Relaxed structures: Fm-3m Au(111) on R-3m RbNdSe2(0001)

9 cells of Au(111) on 4 of RbNdSe2(0001), with [1-10] along [1-210]; the film is strained by −0.4% and −0.4% in the plane and +0.6% along its normal. The learned potential PET-MAD placed the film on the substrate, for up to three pairs of terminations. DFT then relaxed up to 6 Å on each side of the interface, with the rest of the substrate held and the rest of the film rigid, and the same atoms of each slab alone.

The interface (Au45Nd12Rb12Se24), relaxed in r2SCAN+rVV10:
93
Lattice="-8.6877 0 0 4.3439 -7.5238 0 0 0 50.4" pbc="T T F"
Rb -2.2 -3.78 7.078
Rb -4.372 -0.018 7.078
Se -4.349 -5.018 9.147
Se -0.003 -5.016 9.115
Se -6.521 -1.257 9.147
Se -2.175 -1.254 9.115
Nd -2.192 -6.28 10.791
Nd 2.187 -6.261 10.765
Nd -4.364 -2.518 10.791
Nd 0.015 -2.499 10.765
Se -2.172 -3.762 12.437
Se 2.172 -3.762 12.437
Se -4.344 0 12.437
Se 0 0 12.437
Rb -4.344 -5.016 14.788
Rb 0 -5.016 14.788
Rb -6.516 -1.254 14.788
Rb -2.172 -1.254 14.788
Se -2.172 -6.27 17.139
Se 2.172 -6.27 17.139
Se -4.344 -2.508 17.139
Se 0 -2.508 17.139
Nd -2.172 -3.762 18.75
Nd 2.172 -3.762 18.75
Nd -4.344 0 18.75
Nd 0 0 18.75
Se -4.344 -5.016 20.361
Se 0 -5.016 20.361
Se -6.516 -1.254 20.361
Se -2.172 -1.254 20.361
Rb -2.172 -6.27 22.712
Rb 2.172 -6.27 22.712
Rb -4.344 -2.508 22.712
Rb 0 -2.508 22.712
Se -4.323 -7.51 25.043
Se -2.18 -3.767 25.036
Se -6.495 -3.747 25.043
Se -4.354 -0.007 25.038
Nd -4.355 -5.017 26.703
Nd 0.016 -5.003 26.654
Nd -6.531 -1.257 26.71
Nd -2.155 -1.242 26.655
Se 2.166 -6.273 28.222
Se -0.014 -2.516 28.23
Se -2.155 -6.255 28.253
Se -4.328 -2.49 28.253
Rb 0.04 -7.488 30.467
Rb -2.179 -3.753 30.474
Au -5.227 -5.417 33.626
Au 0.562 -5.42 33.644
Au -6.677 -2.915 33.634
Au -3.783 -2.907 33.645
Au -8.128 -0.401 33.632
Au -2.331 -0.404 33.641
Au -2.332 -5.426 33.657
Au -0.877 -2.906 33.671
Au -5.243 -0.414 33.702
Au -2.306 -7.106 36.075
Au 0.603 -7.104 36.069
Au 3.493 -7.105 36.054
Au -3.749 -4.599 36.06
Au -0.849 -4.6 36.068
Au 2.047 -4.6 36.053
Au -5.195 -2.099 36.073
Au -2.299 -2.09 36.067
Au 0.602 -2.088 36.061
Au -3.682 -6.305 38.432
Au -0.786 -6.305 38.432
Au 2.11 -6.305 38.432
Au -5.13 -3.797 38.432
Au -2.234 -3.797 38.432
Au 0.662 -3.797 38.432
Au -6.577 -1.289 38.432
Au -3.682 -1.289 38.432
Au -0.786 -1.289 38.432
Au -5.128 -5.471 40.818
Au -2.232 -5.471 40.818
Au 0.664 -5.471 40.818
Au -6.576 -2.963 40.818
Au -3.68 -2.963 40.818
Au -0.784 -2.963 40.818
Au -8.024 -0.455 40.818
Au -5.128 -0.455 40.818
Au -2.232 -0.455 40.818
Au -2.23 -7.139 43.263
Au 0.666 -7.139 43.263
Au 3.562 -7.139 43.263
Au -3.678 -4.631 43.263
Au -0.782 -4.631 43.263
Au 2.114 -4.631 43.263
Au -5.126 -2.123 43.263
Au -2.23 -2.123 43.263
Au 0.666 -2.123 43.263

The strained slab of Fm-3m Au(111) alone (Au45), relaxed in r2SCAN+rVV10:
45
Lattice="-8.6877 0 0 4.3439 -7.5238 0 0 0 23.04" pbc="T T F"
Au -5.227 -5.397 6.751
Au -2.331 -5.396 6.75
Au 0.565 -5.396 6.751
Au -6.675 -2.888 6.751
Au -3.78 -2.889 6.751
Au -0.883 -2.888 6.751
Au -8.123 -0.38 6.75
Au -5.227 -0.38 6.751
Au -2.332 -0.381 6.751
Au -2.325 -7.072 9.155
Au 0.572 -7.071 9.156
Au 3.467 -7.072 9.155
Au -3.772 -4.564 9.156
Au -0.877 -4.564 9.155
Au 2.019 -4.563 9.155
Au -5.22 -2.056 9.155
Au -2.325 -2.056 9.155
Au 0.571 -2.056 9.156
Au -3.737 -6.255 11.527
Au -0.841 -6.255 11.527
Au 2.055 -6.255 11.527
Au -5.185 -3.747 11.527
Au -2.289 -3.747 11.527
Au 0.607 -3.747 11.527
Au -6.633 -1.239 11.527
Au -3.737 -1.239 11.527
Au -0.841 -1.239 11.527
Au -5.184 -5.421 13.913
Au -2.288 -5.421 13.913
Au 0.608 -5.421 13.913
Au -6.631 -2.913 13.913
Au -3.736 -2.913 13.913
Au -0.84 -2.913 13.913
Au -8.079 -0.405 13.913
Au -5.183 -0.405 13.913
Au -2.288 -0.405 13.913
Au -2.285 -7.089 16.358
Au 0.61 -7.089 16.358
Au 3.506 -7.089 16.358
Au -3.733 -4.581 16.358
Au -0.837 -4.581 16.358
Au 2.058 -4.581 16.358
Au -5.181 -2.073 16.358
Au -2.285 -2.073 16.358
Au 0.61 -2.073 16.358
